Relaxed structures from a DFT study of these cases:
- an O vacancy with added N near the interface of amorphous HfO2 on amorphous InGa3Zn2O8
- an O vacancy near the interface of amorphous HfO2 on amorphous InGa3Zn2O8

They can include metastable forms and reference structures, such as a clean host or a free molecule. Learned potentials proposed many of the starting structures, and made any amorphous part.

A periodic cell (Ga30Hf40In10NO159Zn20, charge +3, net moment 2 μB), relaxed in r2SCAN:
260
Lattice="11 0 0 0 11 0 0 0 25.96" pbc="T T T"
O 6.317 8.377 0.019
Ga 0.866 4.816 0.216
O 0.613 1.299 0.375
Ga 1.822 9.322 0.567
O 4.311 10.961 0.65
O 4.539 5.716 0.714
O 0.517 8.043 0.849
O 3.466 8.433 0.898
Zn 4.768 1.866 0.991
O 10.283 5.811 0.96
In 9.736 2.403 1.105
O 7.682 9.939 1.339
Zn 7.267 0.828 1.742
O 1.855 5.491 1.678
O 7.196 5.844 1.702
Zn 7.096 7.933 1.783
In 9.818 9.781 1.835
O 1.062 10.351 1.939
Ga 1.41 1.279 2.127
O 6.237 2.584 2.146
Zn 5.747 4.542 2.103
Ga 4.525 9.754 2.088
O 3.165 2.009 2.17
Ga 0.545 6.751 2.288
O 9.006 7.774 2.324
O 0.592 3.019 2.378
O 9.319 0.818 2.469
O 8.881 3.693 2.541
Ga 8.912 5.576 2.537
In 3.497 6.748 2.458
Zn 2.654 3.822 2.697
O 5.261 8.063 2.837
O 5.799 0.045 2.998
O 1.743 7.845 3.158
O 4.268 4.881 3.361
O 3.373 10.149 3.472
O 10.605 5.779 3.559
Zn 4.065 0.995 3.699
Zn 7.585 2.823 3.656
Ga 1.531 9.654 3.73
Ga 0.194 4.052 3.898
O 10.324 9.61 3.978
O 1.187 0.746 4.057
O 8.19 6.025 4.284
In 10.104 0.768 4.511
In 9.064 7.93 4.499
Ga 6.758 10.639 4.504
O 1.93 4.261 4.554
Ga 5.465 7.864 4.698
O 7.114 8.871 4.693
O 3.512 6.895 4.85
O 8.043 0.963 4.948
O 10.234 2.953 5.02
O 6.619 3.532 5.106
Ga 3.503 5.043 5.151
O 3.708 1.936 5.271
Ga 7.231 5.167 5.554
O 1.659 9.342 5.591
O 5.916 6.419 5.703
O 5.912 0.23 6.026
In 1.922 1.215 6.021
Ga 2.784 8.023 6.093
Zn 5.086 2.865 6.168
O 4.594 8.691 6.333
O 9.765 7.881 6.453
O 10.837 0.314 6.555
Zn 0.044 9.298 6.671
Ga 7.522 1.098 6.793
Ga 10.44 3.37 6.794
O 4.114 4.511 6.814
Ga 4.744 10.37 7.126
O 1.071 2.656 7.284
O 10.535 5.119 7.3
O 7.949 5.167 7.28
O 3.052 0.041 7.435
Zn 5.697 7.242 7.384
O 6.349 2.316 7.586
O 9.113 2.275 7.597
Ga 9.153 6.587 7.61
O 2.045 7.416 7.661
O 8.356 10.733 7.821
Zn 0.949 5.872 8.236
O 7.443 7.615 8.227
Ga 9.998 0.567 8.256
O 5.805 10.363 8.635
In 7.733 3.597 8.695
Ga 4.214 4.67 8.729
O 0.378 9.84 8.656
O 4.574 6.65 8.838
Ga 7.516 9.38 8.861
Ga 2.18 10.383 8.932
Zn 1.659 2.665 9.025
Zn 5.523 1.552 9.146
O 3.747 2.869 9.075
O 10.216 6.896 9.218
Ga 2.887 7.399 9.374
O 3.468 9.195 9.529
O 6.009 4.591 9.587
O 2.385 5.476 9.563
O 1.872 0.798 10.024
Ga 10.747 8.711 10.037
O 9.967 0.979 10.094
O 7.21 2.017 10.113
In 6.357 6.616 10.134
O 8.966 9.303 10.177
O 8.876 4.146 10.483
O 1.398 7.842 10.537
O 6.473 8.783 10.463
Ga 4.951 9.905 10.501
O 4.852 0.734 10.696
O 1.086 3.228 10.748
Ga 9.553 5.866 10.655
Ga 8.366 0.885 11.018
In 3.336 2.077 11.048
O 8.144 6.823 11.234
Zn 0.487 0.452 11.366
Ga 1.827 4.87 11.368
Zn 7.248 3.435 11.572
O 3.505 4.068 11.677
O 10.943 5.386 11.743
Ga 7.948 8.736 11.717
O 5.058 6.726 11.789
O 0.122 9.592 11.858
In 10.326 3.155 12.113
O 7.663 10.637 12.196
O 4.653 9.508 12.278
Ga 4.742 5.098 12.441
Ga 1.315 8.118 12.395
O 8.427 2.079 12.514
O 2.925 1.141 12.804
O 2.131 6.362 12.791
O 6.202 4.119 12.948
O 0.142 1.409 13.011
Zn 5.617 8.089 13.097
O 1.242 3.874 13.36
O 7.535 8.15 13.446
Zn 3.478 10.391 13.361
O 10.779 7.588 13.451
Zn 10.295 9.462 13.755
Hf 0.223 5.658 13.855
O 2.362 8.727 13.89
Hf 7.478 0.7 14.026
O 9.652 4.428 14.027
Hf 1.792 2.129 14.068
O 4.279 5.314 14.288
Hf 3.096 6.911 14.63
O 5.89 2.052 14.717
Zn 8.17 6.883 14.735
O 8.924 10.517 14.654
O 4.842 7.923 14.886
Hf 5.627 4.022 14.996
O 3.178 0.131 15.182
O 6.082 10.621 15.246
O 8.628 1.952 15.274
O 1.604 5.679 15.341
O 0.395 10.169 15.255
O 3.276 2.788 15.493
O 7.316 5.053 15.481
O 0.733 1.834 15.793
N 9.965 6.564 15.762
Hf 9.069 3.802 15.87
Hf 10.082 0.578 15.992
Hf 4.72 1.1 16.096
Hf 2.119 9.718 16.097
O 7.567 7.714 16.418
Hf 5.865 8.875 16.362
O 2.422 7.677 16.564
O 10.209 7.555 16.669
O 10.93 4.105 16.848
O 5.483 3.898 17.018
Hf 1.879 2.97 17.139
Hf 0.767 6.167 17.153
O 4.178 9.621 17.204
O 9.689 10.273 17.51
O 5.247 7.143 17.589
O 5.923 1.126 17.698
O 9.651 1.835 17.707
O 8.406 4.295 17.682
Hf 6.758 5.649 17.773
O 1.717 10.444 17.831
O 3.486 1.866 17.88
O 2.127 4.812 18.036
Hf 8.662 8.513 17.977
O 6.923 9.573 18.114
Hf 3.544 7.947 18.442
O 1.024 1.942 18.671
Hf 5.259 2.869 18.836
Hf 10.095 3.611 18.873
O 10.709 5.669 18.887
O 8.049 6.771 18.861
O 1.538 7.469 18.934
Hf 10.139 0.443 19.139
Hf 2.635 0.534 19.344
Hf 6.475 0.097 19.441
O 5.976 4.801 19.392
O 10.038 8.35 19.529
O 3.705 6.39 19.74
O 6.941 2.148 19.808
O 3.374 9.432 19.914
O 4.629 0.954 20.022
Hf 1.705 5.584 20.018
O 8.446 10.756 20.085
O 8.836 4.441 20.206
O 0.743 10.777 20.213
O 9.825 2.038 20.396
O 4.151 3.431 20.45
O 0.658 3.899 20.404
Hf 9.411 6.399 20.466
Hf 0.791 8.746 20.544
O 2.334 1.606 21.134
O 6.187 9.824 21.055
Hf 4.7 5.304 21.218
Hf 7.634 3.269 21.345
O 0.361 6.75 21.285
O 8.092 7.67 21.367
Hf 0.499 2.227 21.543
O 2.606 5.533 21.817
Hf 4.349 9.037 21.836
Hf 8.143 9.607 21.86
Hf 4.176 2.009 22.041
O 6.616 4.892 21.965
O 5.29 7.187 21.987
O 2.273 8.411 22.033
O 10.305 9.413 21.965
O 9.086 5.603 22.435
O 6.208 2.118 22.496
O 4.151 10.942 22.501
O 4.246 3.969 22.925
O 8.698 2.763 22.971
Hf 7.236 6.651 22.957
O 0.434 3.421 23.14
Hf 1.643 6.76 23.114
O 0.448 0.891 23.233
O 7.25 8.675 23.528
O 8.714 10.742 23.509
Hf 10.707 10.122 23.797
Hf 9.645 4.354 23.913
O 3.166 1.696 24.028
O 0.355 8.18 24
O 4.28 8.893 23.983
Hf 7.076 2.156 24.41
O 3.109 6.359 24.425
O 0.314 5.76 24.512
O 5.808 5.954 24.456
O 6.059 0.268 24.638
Hf 3.912 10.831 24.55
Hf 1.259 2.166 24.671
O 8.513 6.483 24.709
Hf 4.138 4.465 24.825
O 1.91 10.252 24.953
O 8.022 3.864 25.096
Hf 7.511 9.959 25.155
O 5.413 2.969 25.403
Hf 10.194 7.318 25.418
Hf 4.65 7.445 25.355
O 10.669 3.472 25.548
O 2.326 3.802 25.48
O 9.608 9.384 25.532
Zn 7.201 5.438 25.809
O 8.164 1.196 25.902

A periodic cell (Ga30Hf40In10NO159Zn20, charge -1), relaxed in r2SCAN:
260
Lattice="11 0 0 0 11 0 0 0 25.96" pbc="T T T"
O 6.242 8.388 0.02
Ga 0.85 4.841 0.174
O 0.622 1.332 0.388
Ga 1.791 9.357 0.55
O 4.494 5.738 0.742
O 4.263 10.983 0.671
O 0.471 8.09 0.843
O 10.256 5.832 0.944
O 3.42 8.447 0.914
Zn 4.758 1.884 0.977
In 9.736 2.429 1.098
O 7.683 9.955 1.316
Zn 7.274 0.846 1.703
O 1.812 5.509 1.665
O 7.164 5.849 1.701
Zn 7.06 7.961 1.78
In 9.777 9.797 1.815
O 1.045 10.369 1.946
Ga 1.402 1.29 2.132
O 6.205 2.614 2.137
Zn 5.689 4.566 2.058
Ga 4.489 9.764 2.091
O 3.154 2.026 2.182
Ga 0.493 6.772 2.261
O 9.002 7.771 2.338
O 0.585 3.03 2.392
O 9.337 0.845 2.471
Ga 8.88 5.606 2.521
In 3.455 6.756 2.46
O 8.89 3.717 2.554
Zn 2.615 3.841 2.694
O 5.219 8.07 2.858
O 5.765 0.051 2.982
O 1.7 7.844 3.156
O 4.229 4.889 3.373
O 3.342 10.156 3.487
Zn 7.535 2.867 3.614
O 10.578 5.798 3.556
Zn 4.053 1.006 3.704
Ga 1.499 9.653 3.73
Ga 0.154 4.071 3.891
O 10.306 9.627 3.975
O 1.173 0.754 4.068
O 8.163 6.037 4.284
In 10.085 0.789 4.5
In 9.055 7.937 4.488
Ga 6.745 10.642 4.465
O 1.889 4.276 4.564
Ga 5.443 7.867 4.71
O 7.096 8.875 4.689
O 8.023 0.959 4.936
O 3.472 6.89 4.87
O 10.233 2.964 5.036
O 6.596 3.546 5.098
Ga 3.466 5.038 5.163
O 3.681 1.968 5.268
Ga 7.214 5.174 5.554
O 1.62 9.312 5.591
O 5.892 6.422 5.718
O 5.87 0.234 5.972
In 1.906 1.226 6.022
Ga 2.759 8.016 6.121
Zn 5.062 2.885 6.184
O 4.576 8.681 6.335
O 9.742 7.888 6.447
O 10.818 0.32 6.545
Zn 0.015 9.309 6.683
Ga 7.466 1.091 6.769
Ga 10.447 3.391 6.808
O 4.075 4.518 6.838
Ga 4.749 10.366 7.113
O 1.059 2.64 7.316
O 10.549 5.14 7.294
O 7.951 5.174 7.269
O 3.039 -0.001 7.391
Zn 5.668 7.228 7.411
O 6.326 2.309 7.57
O 9.098 2.303 7.573
Ga 9.131 6.604 7.621
O 2.041 7.422 7.701
O 8.334 10.742 7.781
Ga 9.948 0.618 8.214
O 7.418 7.638 8.22
Zn 0.932 5.874 8.302
O 0.396 9.828 8.647
O 5.802 10.393 8.6
In 7.696 3.593 8.685
Ga 4.203 4.656 8.781
O 4.558 6.653 8.874
Ga 7.462 9.408 8.86
Ga 2.209 10.325 8.904
Zn 1.783 2.655 9.019
O 3.786 2.846 9.124
Zn 5.486 1.513 9.174
O 10.215 6.902 9.204
Ga 2.868 7.382 9.434
O 6.01 4.617 9.564
O 2.389 5.449 9.59
O 3.489 9.171 9.56
O 1.968 0.77 9.963
O 9.932 1.009 10.045
Ga 10.735 8.708 10.022
O 7.19 2.03 10.09
O 8.956 9.325 10.128
In 6.341 6.631 10.175
O 8.863 4.156 10.438
O 6.443 8.823 10.482
O 1.364 7.848 10.559
Ga 9.575 5.866 10.677
Ga 4.882 9.871 10.686
O 4.853 0.692 10.772
O 1.185 3.122 10.775
Ga 8.319 0.898 11.009
Zn 0.525 0.48 11.169
In 3.341 2.004 11.19
O 8.16 6.848 11.167
Ga 1.874 4.803 11.454
Zn 7.251 3.453 11.581
O 3.59 4.036 11.651
O 10.994 5.289 11.653
Ga 7.978 8.776 11.701
O 0.129 9.64 11.813
O 5.114 6.698 11.858
In 10.299 3.123 12.01
O 7.712 10.647 12.209
O 4.533 9.372 12.402
O 8.37 2.069 12.492
Ga 4.764 5.078 12.514
Ga 1.18 8.049 12.454
O 2.147 6.345 12.78
O 2.865 0.974 12.931
O 0.035 1.301 12.861
O 6.237 4.107 12.99
O 10.598 7.438 13.246
Zn 5.717 8.06 13.206
O 1.335 3.778 13.329
O 7.626 8.198 13.392
Zn 10.383 10.351 13.465
Zn 3.467 10.233 13.643
O 9.723 4.155 13.763
Hf 0.203 5.574 13.852
O 2.123 8.637 14.036
Hf 7.439 0.808 14.092
Hf 1.638 2.013 14.092
O 4.274 5.262 14.338
Zn 8.868 7.321 14.568
O 5.75 2.016 14.709
Hf 3.174 6.947 14.696
O 8.918 10.654 14.727
O 4.926 7.952 14.966
Hf 5.642 3.996 15.062
O 0.471 10.693 15.061
O 8.507 2.115 15.311
O 1.658 5.716 15.338
O 6.117 10.618 15.281
O 3.126 2.533 15.486
O 3.273 10.629 15.526
O 7.217 5.07 15.597
N 10.002 6.008 15.563
O 0.535 2.078 15.786
Hf 9.079 4.18 15.756
Hf 9.953 0.842 16.088
Hf 4.616 0.99 16.116
O 7.889 7.908 16.183
Hf 1.566 9.452 16.166
Hf 6.136 8.873 16.443
O 2.74 7.721 16.592
O 0.001 8.146 16.758
O 5.352 3.941 17.049
O 10.911 4.056 17.007
Hf 0.545 6.173 16.978
Hf 1.843 2.98 17.165
O 10.055 10.389 17.51
O 5.953 1.216 17.625
O 5.446 7.198 17.572
O 8.398 4.266 17.706
Hf 9.114 8.492 17.731
Hf 6.819 5.635 17.793
O 3.486 1.847 17.887
O 9.519 1.822 17.881
O 4.909 9.741 17.94
O 7.462 9.696 17.936
O 2.122 10.119 17.908
O 2.137 4.807 18.003
Hf 3.659 8.096 18.439
O 1.044 1.814 18.615
O 8.209 6.844 18.688
Hf 5.263 2.842 18.808
Hf 10.02 3.642 18.862
O 10.728 5.768 18.884
O 1.652 7.56 19.036
Hf 6.386 10.936 19.222
Hf 10.034 0.415 19.258
Hf 2.652 0.502 19.329
O 6.048 4.773 19.419
O 10.097 8.445 19.556
O 3.814 6.445 19.654
O 6.902 2.105 19.807
Hf 1.746 5.639 19.874
O 4.612 0.944 20.008
O 3.246 9.445 20.113
O 8.329 10.817 20.145
O 0.741 10.798 20.195
O 0.686 3.925 20.335
O 8.831 4.529 20.255
O 4.156 3.439 20.427
Hf 9.436 6.5 20.428
O 9.817 2.092 20.458
Hf 0.933 8.779 20.522
O 6.111 9.737 20.936
O 2.345 1.599 21.158
Hf 4.711 5.324 21.154
Hf 7.61 3.257 21.28
O 0.366 6.796 21.275
O 8.031 7.679 21.328
Hf 0.536 2.302 21.499
O 2.627 5.591 21.72
Hf 8.067 9.625 21.811
Hf 4.346 9.046 21.866
O 10.226 9.47 21.944
Hf 4.197 2.006 21.989
O 6.611 4.897 21.976
O 5.262 7.174 22.014
O 2.259 8.435 22.157
O 6.211 2.14 22.513
O 9.103 5.702 22.488
O 4.219 10.962 22.533
O 8.691 2.785 22.938
O 4.211 3.967 22.894
Hf 7.205 6.667 22.941
O 0.465 3.462 23.122
Hf 1.607 6.752 23.052
O 0.398 0.929 23.231
O 7.134 8.711 23.484
O 8.628 10.759 23.5
Hf 10.627 10.152 23.74
Hf 9.653 4.351 23.848
O 3.156 1.712 24.033
O 0.31 8.204 23.971
O 4.242 8.918 24.024
Hf 7.095 2.2 24.401
O 3.074 6.345 24.402
O 0.285 5.784 24.505
O 5.763 5.955 24.467
Hf 3.909 10.859 24.561
O 6.056 0.312 24.711
Hf 1.253 2.16 24.656
O 8.424 6.652 24.746
Hf 4.118 4.47 24.771
O 8.006 3.954 25.023
O 1.904 10.302 24.958
Hf 7.465 9.934 25.142
O 5.41 3.005 25.404
Hf 4.599 7.445 25.351
Hf 10.168 7.352 25.386
O 10.654 3.488 25.524
O 2.309 3.813 25.471
O 9.574 9.417 25.505
Zn 7.19 5.498 25.797
O 8.2 1.309 25.899

A periodic cell (Ga30Hf40In10NO159Zn20, net moment 1 μB), relaxed in r2SCAN:
260
Lattice="11 0 0 0 11 0 0 0 25.96" pbc="T T T"
O 6.268 8.381 0.014
Ga 0.863 4.828 0.191
O 0.634 1.325 0.391
Ga 1.806 9.352 0.557
O 4.511 5.727 0.74
O 4.28 10.978 0.669
O 0.49 8.082 0.844
O 10.273 5.824 0.949
O 3.438 8.444 0.915
Zn 4.773 1.877 0.988
In 9.743 2.426 1.1
O 7.699 9.951 1.314
Zn 7.288 0.841 1.709
O 1.83 5.506 1.672
O 7.179 5.849 1.706
Zn 7.077 7.96 1.783
In 9.792 9.795 1.819
O 1.057 10.366 1.949
Ga 1.414 1.29 2.136
O 6.223 2.612 2.141
Zn 5.708 4.563 2.074
Ga 4.503 9.764 2.096
O 3.167 2.023 2.185
Ga 0.509 6.77 2.268
O 9.021 7.77 2.339
O 0.598 3.033 2.388
O 9.345 0.844 2.47
Ga 8.894 5.604 2.529
In 3.47 6.756 2.465
O 8.902 3.715 2.558
Zn 2.633 3.838 2.702
O 5.234 8.07 2.859
O 5.778 0.05 2.984
O 1.715 7.846 3.159
O 4.244 4.893 3.38
O 3.356 10.156 3.492
Zn 7.551 2.863 3.624
O 10.592 5.797 3.561
Zn 4.064 1.005 3.709
Ga 1.513 9.655 3.733
Ga 0.168 4.07 3.89
O 10.314 9.631 3.98
O 1.183 0.759 4.069
O 8.176 6.041 4.291
In 10.094 0.792 4.499
In 9.063 7.943 4.49
Ga 6.755 10.648 4.47
O 1.902 4.271 4.57
Ga 5.454 7.875 4.713
O 7.106 8.882 4.696
O 8.031 0.972 4.935
O 3.481 6.895 4.878
O 10.245 2.966 5.036
O 6.611 3.55 5.106
Ga 3.475 5.044 5.168
O 3.694 1.974 5.27
Ga 7.22 5.183 5.557
O 1.628 9.321 5.595
O 5.901 6.432 5.723
O 5.881 0.247 5.977
In 1.912 1.249 6.019
Ga 2.766 8.025 6.122
Zn 5.073 2.894 6.183
O 4.581 8.693 6.339
O 10.823 0.333 6.548
O 9.743 7.903 6.455
Zn 0.018 9.324 6.676
Ga 7.475 1.113 6.766
Ga 10.451 3.401 6.805
O 4.087 4.527 6.845
Ga 4.75 10.383 7.108
O 1.063 2.655 7.32
O 10.544 5.15 7.298
O 7.947 5.191 7.279
O 3.042 0.021 7.394
Zn 5.666 7.241 7.413
O 6.332 2.324 7.58
O 9.102 2.316 7.578
Ga 9.132 6.616 7.621
O 2.043 7.436 7.706
O 8.332 10.761 7.787
Ga 9.953 0.629 8.214
O 7.415 7.652 8.234
Zn 0.937 5.888 8.282
O 5.792 10.403 8.607
In 7.706 3.609 8.689
O 0.397 9.848 8.651
Ga 4.22 4.671 8.78
O 4.558 6.663 8.884
Ga 7.459 9.428 8.854
Ga 2.208 10.35 8.902
Zn 1.777 2.674 9.025
O 3.784 2.87 9.136
Zn 5.499 1.52 9.174
O 10.215 6.917 9.208
Ga 2.864 7.399 9.438
O 6.022 4.63 9.586
O 2.379 5.474 9.597
O 3.477 9.187 9.567
O 1.972 0.79 9.975
O 9.941 1.023 10.048
Ga 10.732 8.722 10.012
O 7.195 2.056 10.104
O 8.957 9.35 10.131
In 6.352 6.652 10.173
O 8.871 4.175 10.457
O 6.443 8.844 10.487
O 1.353 7.865 10.578
Ga 9.575 5.885 10.675
Ga 4.879 9.89 10.674
O 4.866 0.711 10.778
O 1.163 3.151 10.777
Ga 8.338 0.939 11.014
Zn 0.525 0.505 11.174
In 3.355 2.024 11.181
O 8.168 6.872 11.186
Ga 1.87 4.828 11.425
Zn 7.247 3.478 11.575
O 3.578 4.055 11.664
O 10.986 5.325 11.687
Ga 7.973 8.812 11.688
O 0.117 9.656 11.829
O 5.128 6.702 11.865
In 10.308 3.163 12.051
O 7.704 10.696 12.212
O 4.523 9.383 12.391
O 8.404 2.113 12.508
Ga 4.779 5.079 12.51
Ga 1.173 8.091 12.466
O 2.13 6.369 12.794
O 2.88 0.999 12.93
O 0.052 1.325 12.882
O 6.232 4.09 13.006
Zn 5.711 8.079 13.193
O 1.336 3.798 13.329
O 10.601 7.469 13.328
O 7.618 8.253 13.384
Zn 10.373 10.395 13.459
Zn 3.47 10.253 13.631
O 9.763 4.227 13.864
Hf 0.267 5.606 13.859
O 2.135 8.648 14.042
Hf 7.429 0.815 14.082
Hf 1.67 2.042 14.091
O 4.277 5.268 14.334
Zn 8.887 7.393 14.526
O 5.762 2.009 14.724
Hf 3.189 6.951 14.691
O 8.908 10.686 14.731
O 4.932 7.955 14.964
Hf 5.616 3.984 15.075
O 0.445 10.652 15.072
O 8.519 2.146 15.335
O 1.683 5.701 15.348
O 6.121 10.608 15.271
O 3.164 2.557 15.485
O 3.254 10.638 15.519
O 7.221 5.035 15.612
N 10.022 6.075 15.618
O 0.574 2.043 15.794
Hf 9.039 4.11 15.806
Hf 9.975 0.822 16.098
Hf 4.631 0.968 16.126
O 7.922 7.903 16.149
Hf 1.58 9.446 16.151
Hf 6.148 8.86 16.433
O 2.727 7.69 16.596
O 10.967 8.075 16.696
O 10.925 4.077 16.968
O 5.358 3.932 17.069
Hf 0.656 6.163 17.059
Hf 1.868 2.964 17.165
O 10.068 10.36 17.509
O 5.968 1.197 17.625
O 5.462 7.179 17.566
O 8.411 4.245 17.73
Hf 9.11 8.463 17.743
Hf 6.812 5.608 17.816
O 3.496 1.82 17.879
O 9.547 1.815 17.874
O 4.903 9.725 17.904
O 7.461 9.659 17.936
O 2.109 10.098 17.902
O 2.156 4.793 18.015
Hf 3.672 8.069 18.441
O 1.057 1.811 18.609
O 8.214 6.819 18.687
Hf 5.27 2.817 18.825
Hf 10.063 3.629 18.881
O 10.743 5.728 18.895
O 1.649 7.505 18.991
Hf 6.399 10.921 19.23
Hf 10.053 0.401 19.258
Hf 2.662 0.482 19.33
O 6.065 4.744 19.442
O 10.123 8.407 19.542
O 3.825 6.43 19.671
O 6.914 2.076 19.81
Hf 1.771 5.61 19.921
O 4.621 0.92 19.997
O 3.249 9.411 20.095
O 8.348 10.792 20.13
O 0.755 10.772 20.184
O 0.715 3.897 20.343
O 8.859 4.501 20.26
O 4.16 3.423 20.435
Hf 9.451 6.476 20.442
O 9.843 2.071 20.456
Hf 0.95 8.753 20.513
O 6.124 9.722 20.932
O 2.355 1.575 21.151
Hf 4.732 5.304 21.183
Hf 7.618 3.239 21.286
O 0.396 6.771 21.267
O 8.046 7.663 21.321
Hf 0.549 2.273 21.522
O 2.649 5.574 21.748
Hf 8.087 9.607 21.811
Hf 4.357 9.027 21.872
O 10.251 9.447 21.933
Hf 4.203 1.993 22.007
O 6.634 4.883 21.986
O 5.279 7.16 22.017
O 2.272 8.42 22.147
O 6.22 2.125 22.508
O 9.129 5.696 22.481
O 4.227 10.946 22.528
O 8.704 2.78 22.937
O 4.235 3.957 22.905
Hf 7.227 6.657 22.95
O 0.477 3.451 23.127
Hf 1.623 6.743 23.076
O 0.416 0.915 23.234
O 7.163 8.697 23.483
O 8.654 10.742 23.488
Hf 10.648 10.134 23.737
Hf 9.664 4.347 23.858
O 3.169 1.7 24.024
O 0.327 8.19 23.972
O 4.259 8.905 24.02
Hf 7.102 2.19 24.405
O 3.092 6.341 24.41
O 0.302 5.772 24.512
O 5.783 5.948 24.469
Hf 3.923 10.846 24.563
O 6.069 0.299 24.698
Hf 1.267 2.153 24.666
O 8.45 6.618 24.743
Hf 4.135 4.464 24.788
O 8.02 3.938 25.031
O 1.919 10.29 24.959
Hf 7.486 9.932 25.145
O 5.422 2.991 25.405
Hf 10.184 7.341 25.395
Hf 4.621 7.439 25.361
O 10.667 3.479 25.526
O 2.324 3.803 25.477
O 9.592 9.405 25.5
Zn 7.204 5.483 25.806
O 8.211 1.29 25.891
